Relaxed structures from a DFT study of the Al-terminated θ-CuAl2(110) / 8.2 Si atoms per nm² / Al2-terminated θ-CuAl2(110) junction

They can include metastable forms and reference structures, such as a clean host or a free molecule. Learned potentials proposed many of the starting structures, and made any amorphous part.

The stack (Al68Cu37Si5), relaxed in r2SCAN under constraints:
110
Lattice="8.357 0 0 -4.0471 7.3117 0 0 0 39" pbc="T T F"
Al 3.536 1.273 6.5
Al -0.599 3.71 6.5
Al 3.624 6.147 6.5
Cu 1.425 0.054 7.27
Cu -0.642 1.273 7.27
Cu 5.647 2.492 7.27
Cu 3.58 3.71 7.27
Cu 1.512 4.929 7.27
Cu -0.555 6.147 7.27
Al 5.603 0.054 8.041
Al 1.469 2.492 8.041
Al -2.666 4.929 8.041
Al 0 0 9.392
Al 2.85 0.109 9.392
Al 4.222 2.437 9.392
Al -1.285 2.546 9.392
Al 0.088 4.874 9.392
Al 2.937 4.983 9.392
Al 5.603 0.054 10.744
Al 1.469 2.492 10.744
Al -2.666 4.929 10.744
Cu 1.419 0.047 11.489
Cu -0.644 1.275 11.497
Cu 5.644 2.492 11.492
Cu 3.577 3.711 11.511
Cu 1.513 4.931 11.512
Cu -0.552 6.149 11.503
Al 3.527 1.267 12.235
Al -0.6 3.717 12.237
Al 3.618 6.155 12.26
Al 6.276 1.2 13.58
Al 0.792 1.309 13.571
Al 2.145 3.65 13.611
Al 5.004 3.795 13.587
Al -1.944 6.105 13.607
Al 0.858 6.185 13.628
Al 3.599 1.263 14.911
Al -0.618 3.754 14.912
Al 3.609 6.158 14.962
Cu 5.657 2.508 15.628
Cu 1.474 0.028 15.717
Cu -0.64 1.278 15.675
Cu 3.576 3.721 15.728
Cu 1.521 4.953 15.772
Cu -0.5 6.185 15.847
Al 1.446 2.45 16.175
Al -2.689 4.912 16.415
Al 5.646 0.162 16.607
Al 0.199 0.211 17.77
Al 3.042 0.543 17.813
Al -1.284 2.509 17.753
Si -0.135 4.836 17.782
Cu 4.523 2.71 17.876
Si 2.43 4.026 17.912
Si 2.512 6.293 18.714
Si -2.42 4.484 18.913
Al 5.114 1.216 19.756
Si -0.392 1.53 20.043
Al 0.882 3.682 19.981
Al 3.737 3.831 20.047
Al -0.504 6.228 19.956
Al -3.411 6.409 20.082
Al -1.866 3.863 21.319
Al 2.303 6.256 21.266
Al 2.24 1.409 21.408
Cu 6.437 1.418 21.948
Cu 4.378 2.578 22.034
Cu 0.227 5.051 22.03
Cu 0.111 0.231 22.134
Cu 2.306 3.836 22.073
Cu -1.848 6.316 22.095
Al 4.349 0.173 22.815
Al 4.406 5.062 22.811
Al 0.172 2.662 22.902
Al 7.042 0.145 24.177
Al 1.566 0.282 24.196
Al 2.946 2.578 24.172
Al 5.781 2.679 24.154
Al -1.211 5.015 24.169
Al 1.641 5.122 24.17
Al 4.314 0.2 25.519
Al 4.386 5.078 25.523
Al 0.167 2.641 25.558
Cu 0.122 0.204 26.267
Cu 6.412 1.423 26.267
Cu 4.345 2.641 26.267
Cu 2.277 3.86 26.267
Cu 0.21 5.079 26.267
Cu -1.857 6.297 26.267
Al 2.234 1.423 27.037
Al -1.901 3.86 27.037
Al 2.321 6.297 27.037
Al 4.987 1.368 28.389
Al -0.52 1.477 28.389
Al 0.853 3.806 28.389
Al 3.702 3.914 28.389
Al -3.282 6.243 28.389
Al -0.432 6.352 28.389
Al 2.234 1.423 29.74
Al -1.901 3.86 29.74
Al 2.321 6.297 29.74
Cu 0.122 0.204 30.511
Cu 6.412 1.423 30.511
Cu 4.345 2.641 30.511
Cu 2.277 3.86 30.511
Cu 0.21 5.079 30.511
Cu -1.857 6.297 30.511
Al 4.301 0.204 31.281
Al 0.166 2.641 31.281
Al 4.389 5.079 31.281

The stack (Al68Cu37Si5), relaxed in r2SCAN under constraints:
110
Lattice="8.357 0 0 -4.0471 7.3117 0 0 0 39" pbc="T T F"
Al 3.536 1.273 6.5
Al -0.599 3.71 6.5
Al 3.624 6.147 6.5
Cu 1.425 0.054 7.27
Cu -0.642 1.273 7.27
Cu 5.647 2.492 7.27
Cu 3.58 3.71 7.27
Cu 1.512 4.929 7.27
Cu -0.555 6.147 7.27
Al 5.603 0.054 8.041
Al 1.469 2.492 8.041
Al -2.666 4.929 8.041
Al 0 0 9.392
Al 2.85 0.109 9.392
Al 4.222 2.437 9.392
Al -1.285 2.546 9.392
Al 0.088 4.874 9.392
Al 2.937 4.983 9.392
Al 5.603 0.054 10.744
Al 1.469 2.492 10.744
Al -2.666 4.929 10.744
Cu 1.419 0.05 11.504
Cu -0.641 1.27 11.503
Cu 5.648 2.493 11.494
Cu 3.575 3.709 11.497
Cu 1.512 4.933 11.496
Cu -0.556 6.147 11.504
Al 3.535 1.269 12.227
Al -0.599 3.715 12.238
Al 3.623 6.135 12.271
Al 6.283 1.208 13.57
Al 0.785 1.337 13.603
Al 2.159 3.671 13.6
Al 4.99 3.786 13.582
Al -1.972 6.103 13.617
Al 0.865 6.181 13.609
Al 3.504 1.255 14.868
Al -0.629 3.726 14.923
Al 3.675 6.106 14.949
Cu 5.634 2.528 15.643
Cu 1.41 0.048 15.749
Cu -0.658 1.251 15.696
Cu 3.576 3.662 15.78
Cu 1.522 4.918 15.759
Cu -0.571 6.121 15.784
Al 5.602 0.073 16.16
Al 1.447 2.496 16.269
Al -2.675 4.929 16.545
Al 2.902 0.263 17.774
Al 6.68 2.132 17.793
Al 3.05 4.857 17.841
Si 4.201 2.443 17.87
Si 0.532 5.566 17.924
Cu 0.536 1.126 18.067
Si -3.355 6.146 18.778
Si 0.122 3.436 18.909
Al 5.962 3.551 19.936
Al -0.978 5.949 20.046
Al 7.387 0.867 20.096
Al 1.916 1.327 20.139
Si 3.227 3.478 20.087
Al 1.955 5.964 20.069
Al 4.698 5.982 21.348
Al 0.435 3.516 21.392
Al 4.628 1.041 21.478
Cu 6.697 2.277 22.117
Cu 4.644 3.519 22.06
Cu 2.577 4.71 22.138
Cu 0.5 5.92 22.122
Cu -1.549 7.203 22.144
Cu 0.428 1.1 22.163
Al -1.627 4.733 22.843
Al 2.644 7.144 22.928
Al 2.529 2.304 22.952
Al 5.276 2.238 24.232
Al 3.998 4.78 24.238
Al -2.994 7.114 24.249
Al -0.127 7.223 24.244
Al -0.236 2.357 24.251
Al 1.141 4.669 24.253
Al 2.521 2.299 25.621
Al -1.618 4.733 25.564
Al 2.614 7.167 25.609
Cu 0.411 1.077 26.34
Cu 6.7 2.295 26.34
Cu 4.633 3.514 26.34
Cu 2.566 4.732 26.34
Cu 0.498 5.951 26.34
Cu -1.569 7.17 26.34
Al 4.589 1.077 27.11
Al 0.454 3.514 27.11
Al 4.677 5.951 27.11
Al 7.343 1.022 28.462
Al 1.835 1.131 28.462
Al 3.208 3.459 28.462
Al 6.058 3.568 28.462
Al -0.927 5.897 28.462
Al 1.923 6.005 28.462
Al 4.589 1.077 29.813
Al 0.454 3.514 29.813
Al 4.677 5.951 29.813
Cu 0.411 1.077 30.584
Cu 6.7 2.295 30.584
Cu 4.633 3.514 30.584
Cu 2.566 4.732 30.584
Cu 0.498 5.951 30.584
Cu -1.569 7.17 30.584
Al 2.522 2.295 31.354
Al -1.613 4.732 31.354
Al 2.609 7.17 31.354

The stack (Al70Cu38Si5), relaxed in r2SCAN under constraints:
113
Lattice="8.357 0 0 -4.0471 7.3117 0 0 0 39" pbc="T T F"
Al 3.536 1.273 6.5
Al -0.599 3.71 6.5
Al 3.624 6.147 6.5
Cu 1.425 0.054 7.27
Cu -0.642 1.273 7.27
Cu 5.647 2.492 7.27
Cu 3.58 3.71 7.27
Cu 1.512 4.929 7.27
Cu -0.555 6.147 7.27
Al 5.603 0.054 8.041
Al 1.469 2.492 8.041
Al -2.666 4.929 8.041
Al 0 0 9.392
Al 2.85 0.109 9.392
Al 4.222 2.437 9.392
Al -1.285 2.546 9.392
Al 0.088 4.874 9.392
Al 2.937 4.983 9.392
Al 5.603 0.054 10.744
Al 1.469 2.492 10.744
Al -2.666 4.929 10.744
Cu 1.418 0.048 11.512
Cu -0.637 1.279 11.515
Cu 5.657 2.496 11.486
Cu 3.578 3.721 11.497
Cu 1.511 4.932 11.514
Cu -0.559 6.134 11.503
Al 3.542 1.264 12.118
Al 3.627 6.154 12.249
Al -0.604 3.717 12.264
Al 6.295 1.2 13.591
Al 0.769 1.289 13.639
Al 2.141 3.659 13.587
Al 5.038 3.779 13.556
Al -1.964 6.115 13.645
Al 0.849 6.181 13.63
Al 3.552 1.204 14.701
Al -0.618 3.732 14.937
Al 3.668 6.135 14.932
Cu 3.63 3.715 15.61
Cu 5.667 2.486 15.658
Cu -0.647 1.25 15.788
Cu 1.563 4.965 15.756
Cu 1.42 0.017 15.879
Cu -0.571 6.103 15.873
Al 1.49 2.531 16.17
Al 5.619 0.057 16.348
Al -2.653 4.815 16.557
Cu 3.663 1.651 17.06
Al 3.232 4.337 17.9
Si 0.014 0.372 17.968
Al 6.332 2.228 18.047
Al 0.535 5.232 18.042
Al -1.626 6.895 18.164
Si 0.493 2.749 18.55
Cu 4.761 0.375 18.737
Si -2.34 4.531 19.212
Si 2.675 6.453 19.197
Si 2.836 2.111 19.251
Al -3.107 6.688 20.482
Al -0.477 1.752 20.59
Al 5.163 1.776 20.636
Al 1.041 4.106 20.599
Al 3.846 4.24 20.569
Al -0.288 6.529 20.567
Al 2.437 1.757 21.786
Al -1.719 4.194 21.759
Al 2.526 6.609 21.792
Cu 0.32 0.545 22.594
Cu 2.473 4.177 22.629
Cu 0.41 5.406 22.633
Cu -1.665 6.629 22.596
Cu 6.586 1.742 22.657
Cu 4.551 3.002 22.671
Al 4.471 0.543 23.363
Al 0.354 2.968 23.373
Al 4.594 5.424 23.353
Al 7.254 0.471 24.726
Al 1.749 0.584 24.709
Al 3.117 2.906 24.731
Al 5.983 3.045 24.735
Al -1.013 5.364 24.716
Al 1.843 5.467 24.721
Al 4.5 0.542 26.081
Al 0.37 2.976 26.071
Al 4.594 5.416 26.062
Cu 0.328 0.54 26.805
Cu 6.618 1.758 26.805
Cu 4.551 2.977 26.805
Cu 2.483 4.195 26.805
Cu 0.416 5.414 26.805
Cu -1.651 6.633 26.805
Al 2.439 1.758 27.575
Al -1.695 4.195 27.575
Al 2.527 6.633 27.575
Al 5.193 1.704 28.926
Al -0.314 1.813 28.926
Al 1.058 4.141 28.926
Al 3.908 4.25 28.926
Al -3.076 6.578 28.926
Al -0.227 6.687 28.926
Al 2.439 1.758 30.278
Al -1.695 4.195 30.278
Al 2.527 6.633 30.278
Cu 0.328 0.54 31.048
Cu 6.618 1.758 31.048
Cu 4.551 2.977 31.048
Cu 2.483 4.195 31.048
Cu 0.416 5.414 31.048
Cu -1.651 6.633 31.048
Al 4.507 0.54 31.819
Al 0.372 2.977 31.819
Al 4.594 5.414 31.819

The stack (Al70Cu38Si5), relaxed in r2SCAN under constraints:
113
Lattice="8.357 0 0 -4.0471 7.3117 0 0 0 39" pbc="T T F"
Al 3.536 1.273 6.5
Al -0.599 3.71 6.5
Al 3.624 6.147 6.5
Cu 1.425 0.054 7.27
Cu -0.642 1.273 7.27
Cu 5.647 2.492 7.27
Cu 3.58 3.71 7.27
Cu 1.512 4.929 7.27
Cu -0.555 6.147 7.27
Al 5.603 0.054 8.041
Al 1.469 2.492 8.041
Al -2.666 4.929 8.041
Al 0 0 9.392
Al 2.85 0.109 9.392
Al 4.222 2.437 9.392
Al -1.285 2.546 9.392
Al 0.088 4.874 9.392
Al 2.937 4.983 9.392
Al 5.603 0.054 10.744
Al 1.469 2.492 10.744
Al -2.666 4.929 10.744
Cu 1.403 0.042 11.511
Cu -0.64 1.28 11.525
Cu 5.664 2.513 11.511
Cu 3.584 3.725 11.519
Cu 1.519 4.917 11.514
Cu -0.562 6.123 11.499
Al 3.537 1.266 12.02
Al -0.595 3.712 12.27
Al 3.621 6.147 12.279
Al 6.313 1.247 13.633
Al 0.813 1.343 13.627
Al -1.996 6.085 13.599
Al 0.912 6.242 13.559
Al 2.156 3.717 13.679
Al 5.01 3.769 13.654
Al 3.565 1.43 14.576
Al -0.597 3.703 14.942
Al 3.651 6.105 14.946
Cu -0.609 1.245 15.729
Cu 1.427 0.019 15.807
Cu 5.684 2.475 15.837
Cu 1.525 4.987 15.81
Cu 3.604 3.715 15.95
Al -0.492 6.275 15.864
Al 1.406 2.556 16.422
Al -2.672 4.895 16.49
Al 5.844 0.05 16.631
Cu 3.438 1.235 16.879
Si -0.972 2.627 17.76
Si 0.119 0.432 18.015
Al 0.172 4.872 18.056
Al 4.782 2.76 18.205
Si 2.625 4.309 18.185
Cu -1.804 6.572 18.182
Cu 4.565 0.236 18.693
Al 2.334 1.663 19.137
Si 2.62 6.553 19.079
Si -2.194 4.518 19.318
Al -0.443 1.755 20.356
Al -3.203 6.617 20.439
Al 1.066 3.937 20.48
Al 3.878 4.112 20.497
Al -0.437 6.365 20.483
Al 5.012 1.513 20.645
Al 2.501 6.518 21.674
Al 2.38 1.658 21.814
Al -1.725 4.073 21.787
Cu 0.279 0.447 22.538
Cu 6.579 1.64 22.519
Cu 0.383 5.306 22.541
Cu 4.521 2.892 22.614
Cu 2.458 4.11 22.552
Cu -1.713 6.515 22.582
Al 4.465 0.417 23.309
Al 0.337 2.873 23.306
Al 4.546 5.332 23.308
Al 7.234 0.381 24.655
Al 1.725 0.491 24.655
Al 3.096 2.809 24.669
Al 5.961 2.921 24.668
Al -1.036 5.249 24.661
Al 1.816 5.366 24.655
Al 4.496 0.431 26.015
Al 0.355 2.867 26.003
Al 4.578 5.305 26.013
Cu 0.313 0.431 26.748
Cu 6.603 1.649 26.748
Cu 4.536 2.868 26.748
Cu 2.468 4.087 26.748
Cu 0.401 5.305 26.748
Cu -1.666 6.524 26.748
Al 2.424 1.649 27.518
Al -1.71 4.087 27.518
Al 2.512 6.524 27.518
Al 5.178 1.595 28.87
Al -0.329 1.704 28.87
Al 1.043 4.032 28.87
Al 3.893 4.141 28.87
Al -3.091 6.47 28.87
Al -0.242 6.578 28.87
Al 2.424 1.649 30.221
Al -1.71 4.087 30.221
Al 2.512 6.524 30.221
Cu 0.313 0.431 30.992
Cu 6.603 1.649 30.992
Cu 4.536 2.868 30.992
Cu 2.468 4.087 30.992
Cu 0.401 5.305 30.992
Cu -1.666 6.524 30.992
Al 4.492 0.431 31.762
Al 0.357 2.868 31.762
Al 4.579 5.305 31.762

The stack (Al64Cu35Si5), relaxed in r2SCAN under constraints:
104
Lattice="8.357 0 0 -4.0471 7.3117 0 0 0 39" pbc="T T F"
Al 3.536 1.273 6.5
Al -0.599 3.71 6.5
Al 3.624 6.147 6.5
Cu 1.425 0.054 7.27
Cu -0.642 1.273 7.27
Cu 5.647 2.492 7.27
Cu 3.58 3.71 7.27
Cu 1.512 4.929 7.27
Cu -0.555 6.147 7.27
Al 5.603 0.054 8.041
Al 1.469 2.492 8.041
Al -2.666 4.929 8.041
Al 0 0 9.392
Al 2.85 0.109 9.392
Al 4.222 2.437 9.392
Al -1.285 2.546 9.392
Al 0.088 4.874 9.392
Al 2.937 4.983 9.392
Al 5.603 0.054 10.744
Al 1.469 2.492 10.744
Al -2.666 4.929 10.744
Cu 1.415 0.045 11.533
Cu -0.661 1.26 11.503
Cu 5.65 2.5 11.515
Cu 3.586 3.72 11.533
Cu 1.522 4.942 11.515
Cu -0.552 6.146 11.515
Al 3.543 1.272 12.055
Al -0.59 3.707 12.077
Al 3.618 6.145 12.193
Al 0.779 1.377 13.563
Al -2.024 6.114 13.633
Al 6.323 1.249 13.652
Al 2.169 3.731 13.656
Al 4.994 3.762 13.687
Al 0.821 6.177 13.651
Al 3.653 1.351 14.633
Al -0.653 3.715 14.662
Al 3.483 6.125 14.807
Cu -0.612 1.318 15.788
Cu 5.558 0.059 15.934
Cu 5.72 2.582 15.92
Cu 3.598 3.697 15.918
Al 1.522 2.389 16
Cu 1.48 4.89 16.017
Al -0.654 6.144 15.994
Si -2.92 7.109 16.183
Si 3.865 1.387 17.12
Si -0.831 3.782 17.133
Si 3.795 5.65 17.277
Al 6.471 1.232 18.137
Al 4.989 3.591 18.217
Si 0.789 1.306 18.342
Al 2.081 3.604 18.319
Al -2.016 6.005 18.331
Al 0.958 6.201 18.261
Al 3.562 1.252 19.626
Al -0.587 3.69 19.656
Al 3.595 6.106 19.726
Cu 1.435 0.044 20.323
Cu -0.626 1.254 20.32
Cu 5.674 2.467 20.329
Cu -0.538 6.143 20.333
Cu 3.579 3.653 20.354
Cu 1.501 4.89 20.368
Al 5.605 0.048 21.113
Al -2.661 4.898 21.115
Al 1.485 2.463 21.178
Al 2.85 0.092 22.458
Al 4.233 2.404 22.457
Al -1.28 2.527 22.452
Al 0.082 4.857 22.464
Al 2.944 4.965 22.458
Al 4.312 7.289 22.456
Al 5.605 0.04 23.807
Al 1.466 2.476 23.848
Al -2.667 4.918 23.81
Cu 1.424 0.04 24.547
Cu -0.643 1.259 24.547
Cu 5.646 2.477 24.547
Cu 3.579 3.696 24.547
Cu 1.512 4.915 24.547
Cu -0.556 6.133 24.547
Al 3.535 1.259 25.317
Al -0.599 3.696 25.317
Al 3.623 6.133 25.317
Al 6.289 1.204 26.669
Al 0.782 1.313 26.669
Al 2.154 3.642 26.669
Al 5.004 3.75 26.669
Al -1.98 6.079 26.669
Al 0.869 6.188 26.669
Al 3.535 1.259 28.02
Al -0.599 3.696 28.02
Al 3.623 6.133 28.02
Cu 1.424 0.04 28.791
Cu -0.643 1.259 28.791
Cu 5.646 2.477 28.791
Cu 3.579 3.696 28.791
Cu 1.512 4.915 28.791
Cu -0.556 6.133 28.791
Al 5.603 0.04 29.561
Al 1.468 2.477 29.561
Al -2.667 4.915 29.561

One of the parted halves (Al33Cu19Si3), relaxed in r2SCAN with the first 21 atoms held:
55
Lattice="8.357 0 0 -4.0471 7.3117 0 0 0 39" pbc="T T F"
Al 3.536 1.273 6.5
Al -0.599 3.71 6.5
Al 3.624 6.147 6.5
Cu 1.425 0.054 7.27
Cu -0.642 1.273 7.27
Cu 5.647 2.492 7.27
Cu 3.58 3.71 7.27
Cu 1.512 4.929 7.27
Cu -0.555 6.147 7.27
Al 5.603 0.054 8.041
Al 1.469 2.492 8.041
Al -2.666 4.929 8.041
Al 0 0 9.392
Al 2.85 0.109 9.392
Al 4.222 2.437 9.392
Al -1.285 2.546 9.392
Al 0.088 4.874 9.392
Al 2.937 4.983 9.392
Al 5.603 0.054 10.744
Al 1.469 2.492 10.744
Al -2.666 4.929 10.744
Cu 1.429 0.055 11.504
Cu -0.646 1.262 11.5
Cu 5.639 2.484 11.5
Cu 3.578 3.715 11.504
Cu 1.525 4.944 11.494
Cu -0.548 6.165 11.494
Al -0.594 3.718 12.091
Al 3.542 1.27 12.257
Al 3.617 6.151 12.257
Al 6.277 1.199 13.607
Al 0.79 1.333 13.596
Al 2.148 3.679 13.604
Al 5.003 3.775 13.596
Al -1.958 6.099 13.604
Al 0.857 6.181 13.642
Al -0.591 3.728 14.671
Al 3.539 1.264 14.934
Al 3.611 6.147 14.936
Cu 1.419 0.037 15.681
Cu -0.645 1.295 15.734
Cu 5.664 2.502 15.733
Cu 3.565 3.699 15.682
Cu -0.567 6.142 15.847
Cu 1.511 4.917 15.85
Al 1.492 2.443 16.342
Al -2.721 4.927 16.343
Al 5.611 0.072 16.384
Cu -0.652 3.623 17.04
Si 2.652 0.235 17.828
Al 4.091 2.39 17.809
Si 3.141 4.874 17.829
Al 4.329 7.176 17.81
Si 6.641 1.819 18.054
Al 0.433 5.47 18.155

One of the parted halves (Al33Cu19Si4), relaxed in r2SCAN with the first 21 atoms held:
56
Lattice="8.357 0 0 -4.0471 7.3117 0 0 0 39" pbc="T T F"
Al 3.536 1.273 6.5
Al -0.599 3.71 6.5
Al 3.624 6.147 6.5
Cu 1.425 0.054 7.27
Cu -0.642 1.273 7.27
Cu 5.647 2.492 7.27
Cu 3.58 3.71 7.27
Cu 1.512 4.929 7.27
Cu -0.555 6.147 7.27
Al 5.603 0.054 8.041
Al 1.469 2.492 8.041
Al -2.666 4.929 8.041
Al 0 0 9.392
Al 2.85 0.109 9.392
Al 4.222 2.437 9.392
Al -1.285 2.546 9.392
Al 0.088 4.874 9.392
Al 2.937 4.983 9.392
Al 5.603 0.054 10.744
Al 1.469 2.492 10.744
Al -2.666 4.929 10.744
Cu 1.435 0.06 11.496
Cu -0.643 1.266 11.5
Cu 5.632 2.475 11.507
Cu 3.574 3.705 11.511
Cu 1.526 4.944 11.493
Cu -0.548 6.168 11.511
Al -0.596 3.719 12.094
Al 3.637 6.146 12.222
Al 3.534 1.267 12.302
Al 6.272 1.212 13.598
Al 0.784 1.346 13.588
Al 2.152 3.685 13.608
Al 5.003 3.787 13.599
Al -1.96 6.112 13.625
Al 0.844 6.184 13.646
Al -0.61 3.779 14.681
Al 3.627 6.148 14.885
Al 3.535 1.255 14.987
Cu 1.386 0.047 15.665
Cu -0.66 1.321 15.682
Cu 5.682 2.534 15.716
Cu 3.576 3.689 15.727
Cu 1.538 4.945 15.76
Cu -0.557 6.162 16.05
Al 5.632 0.07 16.335
Al 1.453 2.491 16.31
Al 5.612 4.946 16.402
Cu -0.669 3.637 17.09
Si 2.523 0.379 17.781
Al 4.172 2.312 17.823
Al 4.25 7.163 17.764
Si 6.64 1.744 18.041
Si 3.372 4.755 17.952
Al 0.966 5.191 18.177
Si -1.414 5.44 18.629

One of the parted halves (Al35Cu19Si2), relaxed in r2SCAN with the first 21 atoms held:
56
Lattice="8.357 0 0 -4.0471 7.3117 0 0 0 39" pbc="T T F"
Al 3.536 1.273 6.5
Al -0.599 3.71 6.5
Al 3.624 6.147 6.5
Cu 1.425 0.054 7.27
Cu -0.642 1.273 7.27
Cu 5.647 2.492 7.27
Cu 3.58 3.71 7.27
Cu 1.512 4.929 7.27
Cu -0.555 6.147 7.27
Al 5.603 0.054 8.041
Al 1.469 2.492 8.041
Al -2.666 4.929 8.041
Al 0 0 9.392
Al 2.85 0.109 9.392
Al 4.222 2.437 9.392
Al -1.285 2.546 9.392
Al 0.088 4.874 9.392
Al 2.937 4.983 9.392
Al 5.603 0.054 10.744
Al 1.469 2.492 10.744
Al -2.666 4.929 10.744
Cu 1.431 0.054 11.509
Cu -0.642 1.266 11.5
Cu 5.638 2.474 11.5
Cu 3.581 3.707 11.515
Cu 1.523 4.937 11.508
Cu -0.542 6.162 11.493
Al -0.597 3.712 12.128
Al 3.546 1.264 12.303
Al 3.62 6.155 12.255
Al 6.305 1.212 13.639
Al 0.789 1.313 13.615
Al 2.157 3.652 13.616
Al 5.034 3.745 13.605
Al -1.93 6.068 13.598
Al 0.886 6.181 13.653
Al -0.562 3.679 14.73
Al 3.576 1.222 15.004
Al 3.616 6.147 14.97
Cu 1.438 0.004 15.644
Cu 3.6 3.685 15.636
Cu -0.626 1.245 15.807
Cu 5.714 2.515 15.812
Cu 1.562 4.898 15.847
Cu -0.53 6.067 15.822
Al -2.708 4.936 16.448
Al 5.58 0.071 16.525
Al 1.514 2.416 16.519
Cu -0.602 3.735 17.113
Al 2.68 0.158 17.836
Al 4.062 2.476 17.79
Si 3.231 4.825 17.827
Al 4.403 7.08 17.854
Al 6.84 1.841 18.236
Al 0.746 5.348 18.253
Si 4.905 0.424 19.081

One of the parted halves (Al33Cu18Si3), relaxed in r2SCAN with the first 27 atoms held:
54
Lattice="8.357 0 0 -4.0471 7.3117 0 0 0 39" pbc="T T F"
Cu 0.417 0.426 26.384
Cu 6.706 1.645 26.384
Cu 4.639 2.863 26.384
Cu 2.571 4.082 26.384
Cu 0.504 5.301 26.384
Cu -1.563 6.519 26.384
Al 2.528 1.645 27.155
Al -1.607 4.082 27.155
Al 2.615 6.519 27.155
Al 5.281 1.59 28.506
Al -0.226 1.699 28.506
Al 1.147 4.028 28.506
Al 3.996 4.136 28.506
Al -2.988 6.465 28.506
Al -0.138 6.574 28.506
Al 2.528 1.645 29.858
Al -1.607 4.082 29.858
Al 2.615 6.519 29.858
Cu 0.417 0.426 30.628
Cu 6.706 1.645 30.628
Cu 4.639 2.863 30.628
Cu 2.571 4.082 30.628
Cu 0.504 5.301 30.628
Cu -1.563 6.519 30.628
Al 4.595 0.426 31.399
Al 0.46 2.863 31.399
Al 4.683 5.301 31.399
Si 7.729 1.08 19.816
Al 5.206 1.654 20.045
Al -2.895 6.546 19.999
Si -0.397 6.967 20.138
Al 4.323 4.195 20.155
Si 0.509 3.022 20.707
Al 2.646 6.506 21.396
Al 2.617 1.637 21.492
Al -1.682 4.15 21.674
Cu 0.47 5.351 21.822
Cu 2.528 4.079 21.995
Cu 0.418 0.523 22.144
Cu 6.73 1.674 22.142
Cu 4.641 2.871 22.265
Cu -1.585 6.57 22.26
Al 4.639 0.41 22.938
Al 4.618 5.354 22.966
Al 0.47 2.897 23.246
Al 1.888 5.322 24.2
Al 7.326 0.351 24.265
Al 1.853 0.517 24.305
Al 3.208 2.851 24.282
Al 6.072 2.948 24.314
Al -0.898 5.287 24.264
Al 4.6 0.419 25.64
Al 4.672 5.3 25.651
Al 0.466 2.869 25.808

One of the parted halves (Al33Cu19Si3), relaxed in r2SCAN with the first 21 atoms held:
55
Lattice="8.357 0 0 -4.0471 7.3117 0 0 0 39" pbc="T T F"
Al 3.536 1.273 6.5
Al -0.599 3.71 6.5
Al 3.624 6.147 6.5
Cu 1.425 0.054 7.27
Cu -0.642 1.273 7.27
Cu 5.647 2.492 7.27
Cu 3.58 3.71 7.27
Cu 1.512 4.929 7.27
Cu -0.555 6.147 7.27
Al 5.603 0.054 8.041
Al 1.469 2.492 8.041
Al -2.666 4.929 8.041
Al 0 0 9.392
Al 2.85 0.109 9.392
Al 4.222 2.437 9.392
Al -1.285 2.546 9.392
Al 0.088 4.874 9.392
Al 2.937 4.983 9.392
Al 5.603 0.054 10.744
Al 1.469 2.492 10.744
Al -2.666 4.929 10.744
Cu 1.43 0.055 11.504
Cu -0.647 1.262 11.499
Cu 5.64 2.484 11.499
Cu 3.578 3.715 11.504
Cu 1.525 4.944 11.494
Cu -0.548 6.165 11.494
Al -0.594 3.718 12.09
Al 3.543 1.27 12.257
Al 3.618 6.152 12.257
Al 6.278 1.201 13.607
Al 0.79 1.332 13.596
Al 2.148 3.679 13.604
Al 5.003 3.775 13.596
Al -1.958 6.1 13.603
Al 0.858 6.182 13.641
Al -0.591 3.729 14.669
Al 3.541 1.265 14.934
Al 3.611 6.149 14.936
Cu 1.421 0.039 15.682
Cu -0.644 1.295 15.733
Cu 5.664 2.501 15.732
Cu 3.565 3.701 15.683
Cu 1.51 4.917 15.847
Cu -0.567 6.141 15.843
Al 1.491 2.445 16.335
Al -2.721 4.927 16.335
Al 5.611 0.071 16.383
Cu -0.653 3.623 17.037
Si 2.657 0.23 17.83
Al 4.09 2.39 17.809
Si 3.139 4.877 17.827
Al 4.33 7.176 17.808
Si 6.641 1.819 18.053
Al 0.432 5.467 18.151

One of the parted halves (Al35Cu18Si2), relaxed in r2SCAN with the first 27 atoms held:
55
Lattice="8.357 0 0 -4.0471 7.3117 0 0 0 39" pbc="T T F"
Cu 0.417 0.426 26.384
Cu 6.706 1.645 26.384
Cu 4.639 2.863 26.384
Cu 2.571 4.082 26.384
Cu 0.504 5.301 26.384
Cu -1.563 6.519 26.384
Al 2.528 1.645 27.155
Al -1.607 4.082 27.155
Al 2.615 6.519 27.155
Al 5.281 1.59 28.506
Al -0.226 1.699 28.506
Al 1.147 4.028 28.506
Al 3.996 4.136 28.506
Al -2.988 6.465 28.506
Al -0.138 6.574 28.506
Al 2.528 1.645 29.858
Al -1.607 4.082 29.858
Al 2.615 6.519 29.858
Cu 0.417 0.426 30.628
Cu 6.706 1.645 30.628
Cu 4.639 2.863 30.628
Cu 2.571 4.082 30.628
Cu 0.504 5.301 30.628
Cu -1.563 6.519 30.628
Al 4.595 0.426 31.399
Al 0.46 2.863 31.399
Al 4.683 5.301 31.399
Si 5.763 2.408 19.692
Si -0.619 5.759 19.692
Al -0.111 1.672 20.023
Al 1.226 3.942 20.021
Al 3.917 4.223 20.023
Al -3.102 6.493 20.021
Al 4.596 0.427 20.553
Al -1.607 4.082 21.399
Al 2.404 1.718 21.634
Al 2.739 6.446 21.634
Cu 6.66 1.595 22.084
Cu 4.617 2.798 22.084
Cu 0.525 5.365 22.084
Cu -1.517 6.569 22.084
Cu 0.417 0.426 22.234
Cu 2.572 4.082 22.233
Al 0.382 2.91 22.926
Al 4.761 5.254 22.926
Al 4.595 0.426 23.222
Al 7.351 0.375 24.299
Al 1.839 0.478 24.299
Al 3.215 2.812 24.299
Al 6.057 2.906 24.253
Al -0.914 5.258 24.253
Al 1.928 5.352 24.299
Al 0.446 2.872 25.618
Al 4.697 5.292 25.618
Al 4.595 0.426 25.788
